Relaxed structures: P42/mnm SnO2(110) on P42/ncm AuBr(001)

4 cells of SnO2(110) on 5 of AuBr(001), with [1-1-2] along [120]; the film is strained by +3.2% and −1.6% in the plane and −0.9% along its normal. The learned potential PET-MAD placed the film on the substrate, for up to three pairs of terminations. DFT then relaxed up to 6 Å on each side of the interface, with the rest of the substrate held and the rest of the film rigid, and the same atoms of each slab alone.

The interface (30 Au, 30 Br, 96 O and 48 Sn atoms), relaxed in r2SCAN+rVV10:
204
Lattice="4.1836 8.3673 0 -8.3673 4.1836 0 0 0 51.2" pbc="T T F"
Br 0.002 2.089 6.54
Br -4.181 6.273 6.54
Br 0.002 6.273 6.54
Br -4.181 10.457 6.54
Br 0.002 10.457 6.54
Au -5.226 3.131 8.535
Au -1.042 3.131 8.535
Au -7.319 5.225 8.533
Au -3.136 5.225 8.533
Au 1.048 5.225 8.533
Au -5.226 7.314 8.535
Au -1.042 7.314 8.535
Au 3.141 7.314 8.535
Au -3.136 9.409 8.533
Au 1.048 9.409 8.533
Br -6.273 4.176 10.519
Br -2.089 4.176 10.519
Br -6.273 8.36 10.519
Br -2.089 8.36 10.519
Br 2.095 8.36 10.519
Br -4.184 2.092 12.822
Br 0 2.092 12.822
Br -4.184 6.276 12.822
Br 0 6.276 12.822
Br -4.184 10.459 12.822
Au -1.046 1.046 14.808
Au -3.138 3.138 14.808
Au 1.046 3.138 14.808
Au -5.23 5.23 14.808
Au -1.046 5.23 14.808
Au -3.138 7.321 14.808
Au 1.046 7.321 14.808
Au -5.23 9.413 14.808
Au -1.046 9.413 14.808
Au -3.138 11.505 14.808
Br -6.276 4.184 16.794
Br -2.092 4.184 16.794
Br 2.092 4.184 16.794
Br -2.092 8.367 16.794
Br 2.092 8.367 16.794
Br 0.112 1.952 19.126
Br -4.272 2.209 19.132
Br 0.054 6.192 19.129
Br -4.294 6.395 19.125
Br -4.172 10.444 19.132
Au -1.007 3.053 21.02
Au -3.18 5.308 21.03
Au 0.986 9.447 21.045
Au -1.006 7.305 21.065
Au 3.121 7.293 21.101
Au -3.12 9.421 21.121
Au -5.24 3.197 21.213
Au -7.297 5.19 21.23
Au 1.036 5.173 21.181
Au -5.271 7.348 21.211
Br -2.088 4.177 22.897
Br 2.033 8.401 23.008
Br -2.058 8.318 23.054
Br 2.115 4.238 23.248
Br -6.326 4.126 23.291
O -1.675 2.507 25.372
O -2.744 5.645 25.375
O 3.572 7.74 25.38
O -3.795 8.781 25.38
Sn -1.155 0.941 26.513
O -4.179 3.409 26.514
Sn -2.208 4.075 26.514
O -0.234 4.741 26.511
O 2.092 5.521 26.537
O -7.554 5.784 26.528
O -5.228 6.556 26.528
Sn -3.26 7.212 26.515
O -1.28 7.871 26.522
O 1.05 8.645 26.513
Sn -4.298 10.351 26.518
O -2.322 10.997 26.54
Sn 1.455 3.556 26.738
Sn -5.868 4.596 26.729
Sn 0.405 6.692 26.767
Sn -0.635 9.825 26.764
O -1.689 2.508 27.945
O -2.723 5.644 27.945
O 3.54 7.739 27.946
O -3.774 8.781 27.948
O 1.451 3.556 28.726
O -5.865 4.597 28.721
O 0.404 6.692 28.743
O -0.632 9.825 28.741
O 0.062 1.346 30.007
Sn -1.684 2.507 29.968
Sn -5.345 3.033 30.041
O -3.429 3.67 30.011
O -0.984 4.483 30.008
Sn 0.932 5.119 30.045
Sn -2.729 5.645 29.968
O 2.847 5.759 30.011
Sn -6.391 6.167 30.034
O -4.476 6.805 30.01
O -2.029 7.621 30.01
Sn 3.546 7.736 29.968
Sn -3.775 8.781 29.969
O 1.802 8.898 30.014
O -3.075 10.759 30.007
Sn -0.114 8.26 30.053
O 1.452 3.552 31.282
O -5.869 4.598 31.282
O 0.406 6.69 31.282
O -0.64 9.828 31.282
O -1.68 2.507 32.034
O -2.726 5.645 32.034
O 3.549 7.737 32.034
O -3.772 8.783 32.034
Sn -1.157 0.939 33.324
O 0.771 1.576 33.324
O -4.133 3.442 33.322
Sn 1.457 3.554 33.323
Sn -2.203 4.077 33.324
Sn -5.864 4.6 33.323
O -0.275 4.714 33.324
O 2.142 5.534 33.322
O -5.179 6.58 33.322
Sn 0.411 6.692 33.323
Sn -3.249 7.215 33.324
O -1.32 7.851 33.324
O 1.097 8.672 33.322
Sn -0.635 9.83 33.323
Sn -4.295 10.352 33.324
O -2.366 10.989 33.324
O -1.685 2.506 34.612
O -2.731 5.644 34.612
O 3.544 7.736 34.612
O -3.777 8.782 34.612
O 1.457 3.553 35.364
O -5.864 4.599 35.364
O 0.412 6.691 35.364
O -0.634 9.829 35.364
O 0.05 1.35 36.651
Sn -1.681 2.508 36.653
Sn -5.341 3.031 36.653
O -3.412 3.668 36.653
O -0.995 4.488 36.651
Sn 0.935 5.123 36.653
Sn -2.727 5.646 36.653
O 2.863 5.76 36.653
Sn -6.387 6.168 36.653
O -4.458 6.805 36.653
O -2.041 7.626 36.651
Sn 3.549 7.738 36.653
Sn -0.111 8.26 36.653
Sn -3.772 8.784 36.653
O 1.817 8.897 36.653
O -3.087 10.764 36.651
O 1.452 3.552 37.941
O -5.869 4.598 37.941
O 0.406 6.69 37.941
O -0.64 9.828 37.941
O -1.68 2.507 38.694
O -2.726 5.645 38.694
O 3.549 7.737 38.694
O -3.772 8.783 38.694
Sn -1.161 0.937 39.927
Sn -2.207 4.075 39.927
Sn -3.253 7.213 39.927
Sn -4.299 10.35 39.927
O 0.756 1.577 39.973
O -4.125 3.436 39.964
Sn 1.454 3.552 40.017
Sn -5.868 4.598 40.017
O -0.289 4.715 39.973
O 2.15 5.528 39.964
O -5.171 6.574 39.964
Sn 0.408 6.69 40.017
O -1.335 7.853 39.973
O 1.104 8.666 39.964
Sn -0.638 9.828 40.017
O -2.381 10.991 39.973
O -1.691 2.505 41.229
O -2.736 5.642 41.229
O 3.539 7.734 41.229
O -3.782 8.78 41.229
O 1.46 3.553 42.048
O -5.862 4.599 42.048
O 0.414 6.691 42.048
O -0.632 9.828 42.048
Sn -1.686 2.507 43.213
Sn -2.732 5.645 43.213
Sn 3.543 7.737 43.213
Sn -3.778 8.783 43.213
O -0.006 1.324 43.463
Sn -5.347 3.03 43.496
O -3.367 3.69 43.482
O -1.052 4.462 43.463
Sn 0.928 5.122 43.496
Sn -6.393 6.168 43.496
O -4.413 6.828 43.482
O -2.098 7.6 43.463
Sn -0.118 8.26 43.496
O 1.863 8.92 43.482
O -5.459 9.966 43.482
O -3.143 10.737 43.463
O 1.436 3.549 44.627
O -5.885 4.595 44.627
O 0.39 6.687 44.627
O -0.655 9.824 44.627

The strained slab of P42/mnm SnO2(110) alone (96 O and 48 Sn atoms), relaxed in r2SCAN+rVV10:
144
Lattice="4.1836 8.3673 0 -8.3673 4.1836 0 0 0 33.6" pbc="T T F"
O -1.688 2.507 7.164
O -2.733 5.645 7.163
O 3.542 7.737 7.163
O -3.779 8.783 7.163
Sn -1.165 0.938 8.293
O -4.188 3.417 8.334
Sn -2.211 4.076 8.293
O -0.234 4.735 8.335
O 2.087 5.509 8.334
O -7.556 5.781 8.335
O -5.234 6.555 8.334
Sn -3.257 7.214 8.293
O -1.28 7.873 8.334
O 1.042 8.646 8.333
Sn -4.303 10.351 8.293
O -2.326 11.01 8.335
Sn 1.45 3.553 8.58
Sn -5.872 4.599 8.58
Sn 0.404 6.691 8.58
Sn -0.642 9.828 8.58
O -1.687 2.507 9.745
O -2.733 5.645 9.745
O 3.543 7.736 9.745
O -3.779 8.782 9.745
O 1.452 3.554 10.555
O -5.869 4.599 10.555
O 0.407 6.691 10.555
O -0.639 9.829 10.555
O 0.062 1.347 11.819
Sn -1.684 2.507 11.769
O -3.43 3.669 11.822
O -0.984 4.484 11.819
Sn -2.73 5.646 11.769
O 2.845 5.761 11.822
O -4.476 6.807 11.822
O -2.03 7.622 11.819
Sn 3.545 7.737 11.769
Sn -3.776 8.783 11.769
O 1.799 8.898 11.822
O -3.076 10.76 11.819
Sn -5.345 3.031 11.862
Sn 0.93 5.122 11.863
Sn -6.391 6.168 11.862
Sn -0.115 8.261 11.862
O 1.453 3.554 13.094
O -5.868 4.6 13.094
O 0.407 6.691 13.094
O -0.639 9.829 13.094
O -1.679 2.509 13.847
O -2.725 5.647 13.847
O 3.55 7.739 13.847
O -3.771 8.784 13.847
Sn -1.156 0.94 15.136
O 0.772 1.577 15.136
O -4.132 3.444 15.134
Sn 1.458 3.556 15.136
Sn -2.202 4.078 15.136
Sn -5.863 4.602 15.136
O -0.274 4.715 15.136
O 2.143 5.535 15.134
O -5.178 6.581 15.134
Sn 0.412 6.694 15.136
Sn -3.248 7.216 15.136
O -1.319 7.853 15.136
O 1.097 8.673 15.134
Sn -0.634 9.831 15.136
Sn -4.294 10.354 15.136
O -2.365 10.99 15.136
O -1.685 2.508 16.424
O -2.73 5.646 16.424
O 3.545 7.737 16.424
O -3.776 8.783 16.424
O 1.458 3.555 17.176
O -5.863 4.601 17.176
O 0.412 6.693 17.176
O -0.634 9.83 17.176
O 0.051 1.352 18.464
Sn -1.68 2.51 18.465
Sn -5.34 3.032 18.465
O -3.411 3.669 18.466
O -0.994 4.489 18.464
Sn 0.936 5.124 18.465
Sn -2.726 5.647 18.465
O 2.864 5.761 18.466
Sn -6.386 6.17 18.465
O -4.457 6.807 18.466
O -2.04 7.627 18.464
Sn 3.55 7.739 18.465
Sn -0.11 8.262 18.465
Sn -3.772 8.785 18.465
O 1.818 8.899 18.466
O -3.086 10.765 18.464
O 1.453 3.554 19.753
O -5.868 4.6 19.753
O 0.407 6.691 19.753
O -0.639 9.829 19.753
O -1.679 2.509 20.506
O -2.725 5.647 20.506
O 3.55 7.739 20.506
O -3.771 8.784 20.506
Sn -1.16 0.939 21.739
Sn -2.206 4.076 21.739
Sn -3.252 7.214 21.739
Sn -4.298 10.352 21.739
O 0.757 1.579 21.785
O -4.124 3.438 21.776
Sn 1.455 3.554 21.829
Sn -5.867 4.6 21.829
O -0.288 4.716 21.785
O 2.151 5.529 21.776
O -5.17 6.575 21.776
Sn 0.409 6.692 21.829
O -1.334 7.854 21.785
O 1.105 8.667 21.776
Sn -0.637 9.829 21.829
O -2.38 10.992 21.785
O -1.69 2.506 23.041
O -2.736 5.644 23.041
O 3.54 7.736 23.041
O -3.781 8.781 23.041
O 1.461 3.554 23.86
O -5.861 4.6 23.86
O 0.415 6.692 23.86
O -0.631 9.83 23.86
Sn -1.685 2.509 25.025
Sn -2.731 5.647 25.025
Sn 3.544 7.739 25.025
Sn -3.777 8.784 25.025
O -0.005 1.326 25.275
Sn -5.346 3.031 25.308
O -3.366 3.692 25.294
O -1.051 4.463 25.275
Sn 0.929 5.123 25.308
Sn -6.392 6.169 25.308
O -4.412 6.83 25.294
O -2.097 7.601 25.275
Sn -0.117 8.261 25.308
O 1.864 8.921 25.294
O -5.458 9.967 25.294
O -3.142 10.739 25.275
O 1.437 3.55 26.439
O -5.884 4.596 26.439
O 0.391 6.688 26.439
O -0.654 9.826 26.439
